Relaxed structures from a DFT study of MeOH adsorbed on hydroxylated monoclinic ZrO2(-111), with 4.5 bridging OH per nm²

They can include metastable forms and reference structures, such as a clean host or a free molecule. Learned potentials proposed many of the starting structures, and made any amorphous part.

A slab (CH16O79Zr36), relaxed in r2SCAN+rVV10 with the first 45 atoms held:
132
Lattice="11.9703 0 0 -4.9808 11.1149 0 0 0 27" pbc="T T F"
H 0.136 2.003 5.001
H 6.455 5.707 5.001
H 0.808 9.414 5
H 7.439 2.711 5.131
H 1.79 6.416 5.131
H -3.862 10.115 5.135
O -0.314 2.757 5.399
O 6.005 6.461 5.4
O 0.357 10.167 5.4
O 7.946 3.331 5.665
O 2.297 7.037 5.664
O -3.355 10.739 5.665
O 10.665 0.424 6.316
O 5.014 4.129 6.315
O -0.636 7.834 6.316
O 4.149 0.677 6.63
O 8.146 0.699 6.563
Zr 9.684 2.355 6.648
O -1.501 4.382 6.631
O 2.496 4.404 6.561
Zr 4.033 6.059 6.648
O -3.155 8.109 6.562
O 4.819 8.087 6.63
Zr -1.617 9.764 6.647
Zr 3.741 2.632 7.046
Zr -1.91 6.337 7.046
Zr 4.411 10.042 7.046
Zr 6.226 0.108 7.101
Zr 0.575 3.813 7.1
Zr 6.894 7.518 7.101
O 1.75 2.014 7.175
O 8.07 5.719 7.178
O 2.42 9.424 7.178
Zr 0.501 0.4 7.405
Zr 6.821 4.106 7.405
Zr 1.17 7.811 7.405
O 5.89 2.14 7.743
O 0.24 5.845 7.743
O 6.559 9.55 7.743
O -0.659 2.231 8.026
O 5.661 5.936 8.027
O 0.011 9.641 8.027
O 8.57 3.07 8.241
O 2.919 6.775 8.241
O -2.731 10.48 8.24
O 3.799 3.014 8.983
O -1.861 6.702 8.99
O 4.472 10.424 8.987
O 6.685 0.192 9.311
O 1.027 3.903 9.317
O 7.354 7.598 9.323
O 0.239 0.313 9.546
O 6.569 4.022 9.544
O 0.907 7.721 9.543
Zr 5.558 2.031 9.838
Zr -0.091 5.737 9.845
Zr 6.231 9.441 9.852
O 4.251 0.463 10.021
O 4.918 7.876 10.019
O -1.404 4.166 10.054
Zr -0.271 2.336 10.18
Zr 6.037 6.04 10.175
Zr 0.385 9.744 10.166
Zr 8.624 3.55 10.278
Zr 2.969 7.261 10.257
Zr -2.682 10.966 10.256
O 9.742 1.729 10.44
O 4.091 5.436 10.41
O -1.567 9.132 10.406
Zr 8.426 0.152 10.567
Zr 2.774 3.868 10.578
Zr -2.88 7.568 10.589
O 1.802 1.872 10.858
O 8.097 5.56 10.912
O 2.449 9.28 10.873
O 7.3 1.996 11.098
O 1.651 5.704 11.11
O -4.003 9.407 11.113
O 4.558 2.914 11.426
O -1.114 6.603 11.435
O 5.211 10.305 11.447
O -0.184 2.793 12.197
O 6.083 6.525 12.205
O 0.432 10.197 12.188
O 3.335 7.364 12.395
O -2.316 11.068 12.393
O 8.962 3.646 12.511
O 8.085 0.037 12.661
O 2.458 3.752 12.671
O -3.223 7.464 12.685
Zr 1.547 1.769 13.021
Zr 2.184 9.179 13.018
Zr 7.827 5.482 13.053
O 0.253 0.17 13.263
Zr 7.724 2.023 13.296
Zr 2.128 5.79 13.326
O 0.936 7.587 13.288
Zr -3.557 9.495 13.327
Zr 4.585 3.258 13.371
O 6.591 3.864 13.37
Zr -1.07 6.981 13.373
Zr 5.249 10.711 13.389
O 5.779 1.439 13.727
Zr -1.248 3.612 13.814
O 0.174 5.216 13.79
O 4.182 5.226 13.795
Zr 4.962 7.264 13.792
O -1.479 8.925 13.799
Zr -0.686 10.949 13.774
O 9.741 1.554 13.888
O 6.493 8.913 13.875
O 3.332 1.759 14.126
O -2.354 5.501 14.137
O 3.986 9.194 14.107
O 0.506 2.599 14.681
O 6.69 6.303 14.784
O 1.07 9.996 14.761
O 3.014 6.862 15.029
O -2.654 10.552 15.031
H 7.202 6.948 15.282
H 1.599 10.627 15.263
H 1.898 0.201 15.429
H 2.558 7.615 15.422
O 7.831 2.345 15.5
H 0.387 2.373 15.605
H 8.79 2.728 15.729
O 10.073 3.385 15.832
H 6.713 4.02 16.052
H 5.904 2.435 16.186
H 9.914 4.259 16.204
C 6.847 2.969 16.324
H 7.146 2.889 17.371

A slab (CH16O79Zr36), relaxed in r2SCAN+rVV10 with the first 45 atoms held:
132
Lattice="11.9703 0 0 -4.9808 11.1149 0 0 0 27" pbc="T T F"
H 0.136 2.003 5.001
H 6.455 5.707 5.001
H 0.808 9.414 5
H 7.439 2.711 5.131
H 1.79 6.416 5.131
H -3.862 10.115 5.135
O -0.314 2.757 5.399
O 6.005 6.461 5.4
O 0.357 10.167 5.4
O 7.946 3.331 5.665
O 2.297 7.037 5.664
O -3.355 10.739 5.665
O 10.665 0.424 6.316
O 5.014 4.129 6.315
O -0.636 7.834 6.316
O 4.149 0.677 6.63
O 8.146 0.699 6.563
Zr 9.684 2.355 6.648
O -1.501 4.382 6.631
O 2.496 4.404 6.561
Zr 4.033 6.059 6.648
O -3.155 8.109 6.562
O 4.819 8.087 6.63
Zr -1.617 9.764 6.647
Zr 3.741 2.632 7.046
Zr -1.91 6.337 7.046
Zr 4.411 10.042 7.046
Zr 6.226 0.108 7.101
Zr 0.575 3.813 7.1
Zr 6.894 7.518 7.101
O 1.75 2.014 7.175
O 8.07 5.719 7.178
O 2.42 9.424 7.178
Zr 0.501 0.4 7.405
Zr 6.821 4.106 7.405
Zr 1.17 7.811 7.405
O 5.89 2.14 7.743
O 0.24 5.845 7.743
O 6.559 9.55 7.743
O -0.659 2.231 8.026
O 5.661 5.936 8.027
O 0.011 9.641 8.027
O 8.57 3.07 8.241
O 2.919 6.775 8.241
O -2.731 10.48 8.24
O 3.797 3.018 8.979
O -1.861 6.702 8.994
O 4.471 10.429 8.988
O 6.684 0.185 9.308
O 1.025 3.906 9.312
O 7.357 7.596 9.328
O 0.24 0.312 9.544
O 6.568 4.026 9.543
O 0.91 7.724 9.544
Zr 5.563 2.028 9.837
Zr -0.094 5.736 9.845
Zr 6.229 9.443 9.854
O 4.251 0.462 10.023
O 4.919 7.878 10.017
O -1.407 4.165 10.051
Zr -0.273 2.335 10.163
Zr 6.04 6.041 10.175
Zr 0.388 9.744 10.169
Zr 8.617 3.541 10.284
Zr 2.969 7.267 10.257
Zr -2.679 10.961 10.253
O 9.75 1.727 10.441
O 4.089 5.443 10.409
O -1.566 9.127 10.405
Zr 8.423 0.159 10.576
Zr 2.775 3.874 10.569
Zr -2.878 7.562 10.597
O 1.798 1.874 10.851
O 8.099 5.553 10.921
O 2.453 9.289 10.881
O 7.296 1.989 11.08
O 1.65 5.707 11.11
O -3.999 9.403 11.113
O 4.552 2.927 11.412
O -1.104 6.598 11.447
O 5.209 10.303 11.451
O -0.186 2.828 12.184
O 6.085 6.523 12.204
O 0.432 10.182 12.192
O 3.339 7.371 12.394
O -2.296 11.068 12.386
O 8.951 3.622 12.512
O 8.102 0.052 12.683
O 2.455 3.756 12.666
O -3.218 7.458 12.697
Zr 1.559 1.769 13.001
Zr 2.187 9.187 13.025
Zr 7.826 5.47 13.058
O 0.259 0.185 13.215
Zr 2.139 5.796 13.322
O 0.942 7.584 13.297
Zr -3.551 9.497 13.323
Zr 7.726 2.021 13.367
Zr 4.582 3.256 13.355
O 6.588 3.864 13.403
Zr -1.059 6.975 13.386
Zr 5.261 10.719 13.393
O 5.731 1.437 13.663
Zr -1.234 3.58 13.778
O 4.18 5.233 13.789
Zr 4.966 7.267 13.792
O -1.475 8.916 13.814
Zr -0.687 10.956 13.774
O 9.808 1.583 13.886
O 0.205 5.199 13.865
O 6.503 8.93 13.877
O 3.308 1.782 14.138
O -2.326 5.457 14.104
O 3.997 9.194 14.105
O 0.495 2.538 14.705
O 6.704 6.321 14.781
O 1.083 10.024 14.76
O 3.025 6.865 15.034
O -2.676 10.564 15.017
H 1.614 10.669 15.245
H 7.207 6.99 15.258
H 1.85 0.207 15.402
H 0.966 3.026 15.385
H 2.574 7.621 15.426
O 7.799 2.126 15.46
H 9.128 2.779 15.844
H 7.009 2.449 15.902
O 9.977 3.351 15.911
H 8.819 4.946 16.589
C 9.736 4.407 16.84
H -1.398 5.102 16.795
H 9.664 3.994 17.849

A slab (CH16O79Zr36), relaxed in r2SCAN+rVV10 with the first 45 atoms held:
132
Lattice="11.9703 0 0 -4.9808 11.1149 0 0 0 27" pbc="T T F"
H 0.136 2.003 5.001
H 6.455 5.707 5.001
H 0.808 9.414 5
H 7.439 2.711 5.131
H 1.79 6.416 5.131
H -3.862 10.115 5.135
O -0.314 2.757 5.399
O 6.005 6.461 5.4
O 0.357 10.167 5.4
O 7.946 3.331 5.665
O 2.297 7.037 5.664
O -3.355 10.739 5.665
O 10.665 0.424 6.316
O 5.014 4.129 6.315
O -0.636 7.834 6.316
O 4.149 0.677 6.63
O 8.146 0.699 6.563
Zr 9.684 2.355 6.648
O -1.501 4.382 6.631
O 2.496 4.404 6.561
Zr 4.033 6.059 6.648
O -3.155 8.109 6.562
O 4.819 8.087 6.63
Zr -1.617 9.764 6.647
Zr 3.741 2.632 7.046
Zr -1.91 6.337 7.046
Zr 4.411 10.042 7.046
Zr 6.226 0.108 7.101
Zr 0.575 3.813 7.1
Zr 6.894 7.518 7.101
O 1.75 2.014 7.175
O 8.07 5.719 7.178
O 2.42 9.424 7.178
Zr 0.501 0.4 7.405
Zr 6.821 4.106 7.405
Zr 1.17 7.811 7.405
O 5.89 2.14 7.743
O 0.24 5.845 7.743
O 6.559 9.55 7.743
O -0.659 2.231 8.026
O 5.661 5.936 8.027
O 0.011 9.641 8.027
O 8.57 3.07 8.241
O 2.919 6.775 8.241
O -2.731 10.48 8.24
O 3.796 3.013 8.987
O -1.855 6.716 8.989
O 4.468 10.423 8.988
O 6.687 0.197 9.318
O 1.032 3.9 9.315
O 7.355 7.604 9.319
O 0.242 0.316 9.545
O 6.563 4.018 9.547
O 0.91 7.725 9.546
Zr 5.562 2.03 9.845
Zr -0.091 5.735 9.844
Zr 6.232 9.44 9.845
O 4.247 0.465 10.012
O -1.407 4.168 10.018
O 4.916 7.874 10.014
Zr -0.282 2.339 10.166
Zr 6.035 6.044 10.168
Zr 0.387 9.75 10.17
Zr 8.618 3.551 10.268
Zr 2.967 7.264 10.263
Zr -2.68 10.967 10.262
O 9.743 1.726 10.422
O 4.09 5.433 10.415
O -1.561 9.135 10.417
Zr 8.425 0.158 10.584
Zr 2.773 3.867 10.583
Zr -2.876 7.57 10.588
O 1.778 1.876 10.883
O 8.096 5.575 10.89
O 2.447 9.286 10.885
O 7.3 1.992 11.123
O 1.648 5.699 11.11
O -3.999 9.406 11.112
O 4.542 2.896 11.434
O -1.11 6.589 11.442
O 5.216 10.295 11.441
O -0.216 2.849 12.19
O 6.091 6.532 12.196
O 0.437 10.235 12.19
O 8.979 3.649 12.415
O 3.338 7.356 12.393
O -2.303 11.075 12.396
O 8.105 0.049 12.683
O 2.446 3.755 12.688
O -3.208 7.461 12.691
Zr 1.533 1.78 13.024
Zr 7.84 5.481 13.025
Zr 2.184 9.196 13.03
O 0.268 0.183 13.255
Zr 7.763 2.054 13.348
O 6.597 3.874 13.309
Zr 2.119 5.791 13.327
O 0.937 7.588 13.271
Zr -3.532 9.499 13.328
Zr 4.598 3.259 13.374
Zr -1.052 6.969 13.38
Zr 5.27 10.676 13.378
O 5.812 1.488 13.799
O 9.851 1.537 13.789
Zr -1.333 3.55 13.769
O 4.188 5.224 13.799
Zr 4.966 7.244 13.783
O -1.462 8.924 13.801
Zr -0.672 10.954 13.793
O 0.193 5.196 13.865
O 6.516 8.911 13.875
O 3.317 1.772 14.127
O -2.328 5.467 14.111
O 4 9.162 14.092
O 0.391 2.562 14.767
O 6.716 6.283 14.767
O 1.085 10.024 14.751
O 2.998 6.848 15.035
O -2.65 10.553 15.031
O 8.672 3.174 15.105
H 1.608 10.713 15.2
H 0.906 3.189 15.286
H 7.223 6.941 15.255
H 1.884 0.195 15.427
H 8.24 3.966 15.447
H 2.533 7.597 15.425
O 7.898 0.814 15.889
H 8.172 1.766 15.893
H 9.918 0.361 16.16
H 3.771 10.145 16.41
C 8.928 0.094 16.559
H 8.925 0.319 17.629
